Relaxed structures from a DFT study of NH3 adsorbed on bare β-Ga2O3(010)

They can include metastable forms and reference structures, such as a clean host or a free molecule. Learned potentials proposed many of the starting structures, and made any amorphous part.

A slab (Ga48H3NO72), relaxed in r2SCAN+rVV10 with the first 40 atoms held:
124
Lattice="11.595 0 0 -2.9132 11.8541 0 0 0 25" pbc="T T F"
O 1.456 0.069 5.014
O 7.253 0.069 5.014
O 1.499 3.641 5.036
O 7.296 3.641 5.036
O 4.134 3.983 5
O 9.931 3.983 5
O -1.263 7.878 5.001
O 4.535 7.878 5.001
O 1.372 8.219 5.035
O 7.17 8.219 5.035
O 1.415 11.791 5.014
O 7.213 11.791 5.014
Ga 1.415 1.8 5.404
Ga 7.213 1.8 5.404
Ga -0.049 4.481 5.366
Ga 5.748 4.481 5.366
Ga 2.92 7.38 5.366
Ga 8.718 7.38 5.366
Ga 1.456 10.06 5.404
Ga 7.253 10.06 5.404
Ga 4.34 0.983 6.488
Ga 10.137 0.983 6.488
Ga 3.006 4.064 6.47
Ga 8.803 4.064 6.47
Ga -0.135 7.796 6.471
Ga 5.663 7.796 6.471
Ga -1.469 10.877 6.488
Ga 4.329 10.877 6.488
O 0.099 5.854 6.574
O 5.896 5.854 6.574
O 2.772 6.006 6.574
O 8.57 6.006 6.574
O 0.068 2.008 6.723
O 5.866 2.008 6.723
O 2.818 2.07 6.684
O 8.616 2.07 6.684
O 0.053 9.79 6.684
O 5.85 9.79 6.684
O 2.803 9.852 6.723
O 8.6 9.852 6.723
O 4.297 0.016 8.112
O 7.295 0.001 8.084
O 1.552 3.878 8.127
O 7.352 3.883 8.128
O 4.178 4.076 8.052
O 9.979 4.076 8.06
O -1.319 7.788 8.062
O 4.483 7.795 8.061
O 1.303 7.984 8.125
O 7.107 7.983 8.128
O -1.417 11.85 8.085
O 7.176 11.852 8.086
Ga 7.123 1.909 8.249
Ga 0.003 4.925 8.198
Ga 5.797 4.922 8.195
Ga 2.861 6.949 8.189
Ga 8.657 6.933 8.196
Ga 7.345 9.95 8.24
Ga 1.543 9.964 8.236
Ga 1.329 1.905 8.251
Ga 2.991 4.025 9.543
Ga -0.136 7.828 9.549
Ga 10.118 1.013 9.595
O 8.571 2.053 9.65
Ga 8.795 4.013 9.553
Ga 5.662 7.837 9.554
Ga -1.45 10.851 9.595
Ga 4.345 10.86 9.595
Ga 4.316 1.014 9.658
O 0.153 1.834 9.749
O 5.944 1.848 9.738
O 2.761 2.045 9.667
O 0.022 5.927 9.72
O 2.818 5.941 9.697
O 5.839 5.938 9.704
O 8.641 5.929 9.713
O 0.104 9.793 9.676
O 5.898 9.807 9.683
O 2.745 9.965 9.725
O 8.527 9.99 9.733
O 4.255 3.964 11.019
O 1.509 3.853 11.102
O 7.301 3.857 11.105
O 10.054 3.905 11.082
O 4.396 7.944 11.098
O -1.392 7.96 11.097
O 1.368 7.988 11.133
O 7.153 7.99 11.107
O 4.234 0.02 11.232
O 10.003 0.072 11.215
O -1.358 11.737 11.235
O 4.41 11.763 11.234
Ga 1.345 1.849 11.349
Ga -0.007 4.923 11.314
Ga 5.783 4.942 11.298
Ga 2.887 6.875 11.314
Ga 8.681 6.909 11.309
Ga 1.551 9.965 11.278
Ga 7.333 9.991 11.31
Ga 7.029 1.872 11.361
Ga 10.15 1.467 12.402
Ga 2.95 4.08 12.364
Ga 8.696 4.126 12.386
Ga -0.034 7.699 12.404
Ga 5.767 7.703 12.395
Ga -1.527 10.302 12.367
Ga 4.293 10.34 12.377
Ga 4.317 1.182 12.69
O 2.828 2.258 12.708
O 0.175 1.928 12.794
O 5.892 1.975 12.778
O 8.599 2.29 12.773
O 2.874 5.815 12.778
O 8.67 5.859 12.78
O -0.009 5.973 12.789
O 5.801 5.976 12.784
O 0.027 9.528 12.831
O 5.83 9.536 12.791
O 2.66 9.908 12.81
O 8.446 9.879 12.788
H 1.749 10.944 13.959
N 1.307 11.83 14.284
H 0.385 11.627 14.653
H 4.784 0.374 15.029

A slab (Ga48H3NO72), relaxed in r2SCAN+rVV10 with the first 40 atoms held:
124
Lattice="11.595 0 0 -2.9132 11.8541 0 0 0 25" pbc="T T F"
O 1.456 0.069 5.014
O 7.253 0.069 5.014
O 1.499 3.641 5.036
O 7.296 3.641 5.036
O 4.134 3.983 5
O 9.931 3.983 5
O -1.263 7.878 5.001
O 4.535 7.878 5.001
O 1.372 8.219 5.035
O 7.17 8.219 5.035
O 1.415 11.791 5.014
O 7.213 11.791 5.014
Ga 1.415 1.8 5.404
Ga 7.213 1.8 5.404
Ga -0.049 4.481 5.366
Ga 5.748 4.481 5.366
Ga 2.92 7.38 5.366
Ga 8.718 7.38 5.366
Ga 1.456 10.06 5.404
Ga 7.253 10.06 5.404
Ga 4.34 0.983 6.488
Ga 10.137 0.983 6.488
Ga 3.006 4.064 6.47
Ga 8.803 4.064 6.47
Ga -0.135 7.796 6.471
Ga 5.663 7.796 6.471
Ga -1.469 10.877 6.488
Ga 4.329 10.877 6.488
O 0.099 5.854 6.574
O 5.896 5.854 6.574
O 2.772 6.006 6.574
O 8.57 6.006 6.574
O 0.068 2.008 6.723
O 5.866 2.008 6.723
O 2.818 2.07 6.684
O 8.616 2.07 6.684
O 0.053 9.79 6.684
O 5.85 9.79 6.684
O 2.803 9.852 6.723
O 8.6 9.852 6.723
O 4.287 0.011 8.087
O 7.29 0.008 8.085
O 10.085 0.004 8.084
O 1.57 3.877 8.126
O 7.359 3.878 8.128
O 4.192 4.073 8.064
O 9.983 4.066 8.059
O -1.306 7.785 8.052
O 4.486 7.78 8.061
O 1.321 7.982 8.127
O 7.114 7.976 8.128
O -1.426 11.845 8.108
Ga 1.329 1.897 8.231
Ga 7.119 1.911 8.24
Ga 0.01 4.91 8.189
Ga 5.811 4.928 8.198
Ga 2.868 6.931 8.199
Ga 8.671 6.94 8.193
Ga 1.543 9.956 8.251
Ga 7.342 9.95 8.251
Ga -0.117 7.836 9.541
Ga 4.322 1.008 9.6
Ga 10.117 0.998 9.597
Ga 3.011 4.03 9.553
Ga 8.806 4.025 9.553
Ga 5.67 7.847 9.552
O 5.893 9.801 9.643
Ga -1.444 10.842 9.649
Ga 4.351 10.845 9.593
O 0.118 1.902 9.71
O 5.939 1.87 9.734
O 2.766 2.069 9.677
O 8.568 2.053 9.682
O 0.062 5.922 9.694
O 2.855 5.931 9.724
O 5.826 5.929 9.718
O 8.626 5.923 9.7
O 0.112 9.815 9.664
O 8.525 10.007 9.739
O 2.717 10.031 9.75
O -1.384 7.895 11.018
O 1.51 3.87 11.138
O 4.268 3.886 11.108
O 7.323 3.869 11.106
O 10.077 3.93 11.086
O 1.368 8.012 11.1
O 4.417 7.958 11.084
O 7.179 8.008 11.117
O 4.234 0.137 11.247
O 10.056 0.087 11.229
O -1.354 11.848 11.212
O 4.468 11.783 11.212
Ga 1.299 1.897 11.257
Ga 7.15 1.865 11.305
Ga 5.793 4.943 11.313
Ga -0.009 4.991 11.312
Ga 2.882 6.941 11.315
Ga 8.689 6.907 11.299
Ga 1.531 10.019 11.352
Ga 7.453 9.988 11.372
Ga 10.194 1.488 12.401
Ga 4.416 1.588 12.364
Ga 8.716 4.146 12.392
Ga 2.907 4.165 12.414
Ga 5.777 7.732 12.386
Ga -0.074 7.787 12.359
Ga 4.324 10.39 12.401
O 0.044 9.609 12.697
Ga -1.434 10.709 12.683
O 0.231 1.934 12.799
O 6.044 1.986 12.786
O 8.658 2.314 12.782
O 2.885 5.893 12.789
O 8.671 5.874 12.785
O 5.8 5.999 12.779
O 0.006 6.051 12.775
O 5.875 9.568 12.776
O 2.702 9.935 12.796
O 8.582 9.933 12.801
O 2.869 2.349 12.881
H 1.873 1.002 13.99
N 1.797 0.02 14.288
H -0.287 11.599 14.805
H -1.919 11.802 14.905
